Relaxed structures from a DFT study of Cl on S's site next to N on S's site in WS2 (P63/mmc); 2H polytype, at the measured lattice

They can include metastable forms, forms that only their symmetry keeps from distorting, and reference structures, such as a clean host or a free molecule. Many lattices were held, and may come from another functional. Learned potentials proposed many of the starting structures, and made any amorphous part.

A supercell with the defect (1 Cl, 1 N, 78 S and 40 W atoms), relaxed in r2SCAN:
120
Lattice="6.306 -10.9223 0 3.153 0 12.323 -11.0355 -8.1917 0" pbc="T T T"
S -3.159 -18.204 1.519
S -4.734 -15.475 1.52
S -1.581 -15.475 1.517
S -6.311 -12.743 1.518
S -3.157 -12.744 1.515
S -0.002 -12.743 1.517
S 3.148 -12.744 1.528
S -7.887 -10.012 1.518
S -4.734 -10.012 1.515
S -1.579 -10.011 1.514
S 1.575 -10.012 1.52
S 4.726 -10.009 1.53
S -6.311 -7.282 1.517
S -3.157 -7.28 1.515
S -0.002 -7.28 1.518
S 3.149 -7.282 1.522
S -4.733 -4.551 1.518
S 1.571 -4.55 1.522
S -1.579 -4.549 1.521
S -0.002 -1.823 1.529
W -4.731 -17.294 3.09
W -1.58 -17.295 3.085
W -6.31 -14.562 3.086
W -3.156 -14.563 3.084
W -0.003 -14.563 3.084
W -7.887 -11.83 3.086
W -4.733 -11.833 3.082
W -1.579 -11.832 3.081
W 1.571 -11.832 3.088
W 4.728 -11.833 3.094
W -9.461 -9.101 3.086
W -6.31 -9.103 3.084
W -3.156 -9.101 3.081
W -0.003 -9.101 3.083
W 3.149 -9.101 3.092
W -4.733 -6.372 3.084
W -1.58 -6.371 3.083
W 1.574 -6.37 3.088
W -3.157 -3.643 3.088
W -0.003 -3.641 3.093
S -3.156 -12.741 4.648
S -4.732 -10.012 4.648
S -1.581 -10.012 4.648
S -3.157 -7.282 4.649
S -3.154 -18.208 4.656
S -4.731 -15.471 4.653
S -1.58 -15.474 4.65
S -6.308 -12.74 4.651
S -0.006 -12.743 4.651
S 3.148 -12.744 4.655
S -7.888 -10.009 4.654
S 1.57 -10.011 4.654
S 4.728 -10.011 4.659
S -6.31 -7.283 4.651
S -0.005 -7.282 4.651
S 3.15 -7.279 4.655
S -4.735 -4.553 4.652
S -1.581 -4.553 4.654
S 1.575 -4.55 4.656
S 0.003 -1.818 4.659
S -1.624 -17.337 7.679
S -3.149 -14.565 7.66
S -0.003 -14.574 7.657
S 3.155 -14.566 7.664
S 4.797 -11.855 7.68
S -4.727 -11.829 7.66
S -1.566 -11.83 7.655
S 1.596 -11.834 7.656
S -6.365 -9.124 7.678
S -3.158 -9.1 7.656
S 0.012 -9.095 7.658
S 3.18 -9.105 7.665
S 6.36 -9.141 7.679
S -4.746 -6.385 7.664
S -1.571 -6.36 7.659
S 4.739 -6.367 7.657
S 1.587 -6.35 7.665
S 0.016 -3.576 7.68
S 3.147 -3.578 7.679
N 1.581 -0.911 8.301
W -1.58 -15.474 9.231
W 1.572 -15.481 9.226
W -3.144 -12.739 9.223
W 0.011 -12.744 9.22
W 3.161 -12.75 9.23
W -4.728 -10.016 9.229
W -1.57 -10.007 9.22
W 1.591 -10.012 9.222
W 4.755 -10.021 9.237
W -6.323 -7.295 9.237
W -3.152 -7.281 9.225
W 0.008 -7.271 9.223
W 3.165 -7.275 9.227
W 6.315 -7.276 9.231
W -1.577 -4.545 9.232
W 1.582 -4.529 9.237
W 4.74 -4.547 9.231
W 7.886 -10.076 9.268
W 0.061 -1.789 9.269
W 3.101 -1.79 9.268
S -1.583 -17.286 10.806
S -3.147 -14.553 10.794
S 0.001 -14.562 10.791
S 3.146 -14.57 10.793
S -4.715 -11.834 10.793
S -1.564 -11.828 10.786
S 1.584 -11.832 10.79
S 4.734 -11.844 10.806
S -6.3 -9.115 10.805
S -3.147 -9.101 10.79
S 0.011 -9.097 10.785
S 3.167 -9.101 10.792
S 6.321 -9.092 10.805
S -4.734 -6.379 10.794
S -1.573 -6.371 10.791
S 1.585 -6.363 10.793
S 4.737 -6.368 10.797
S -0.006 -3.636 10.806
S 3.171 -3.636 10.805
Cl 7.888 -11.831 11.075
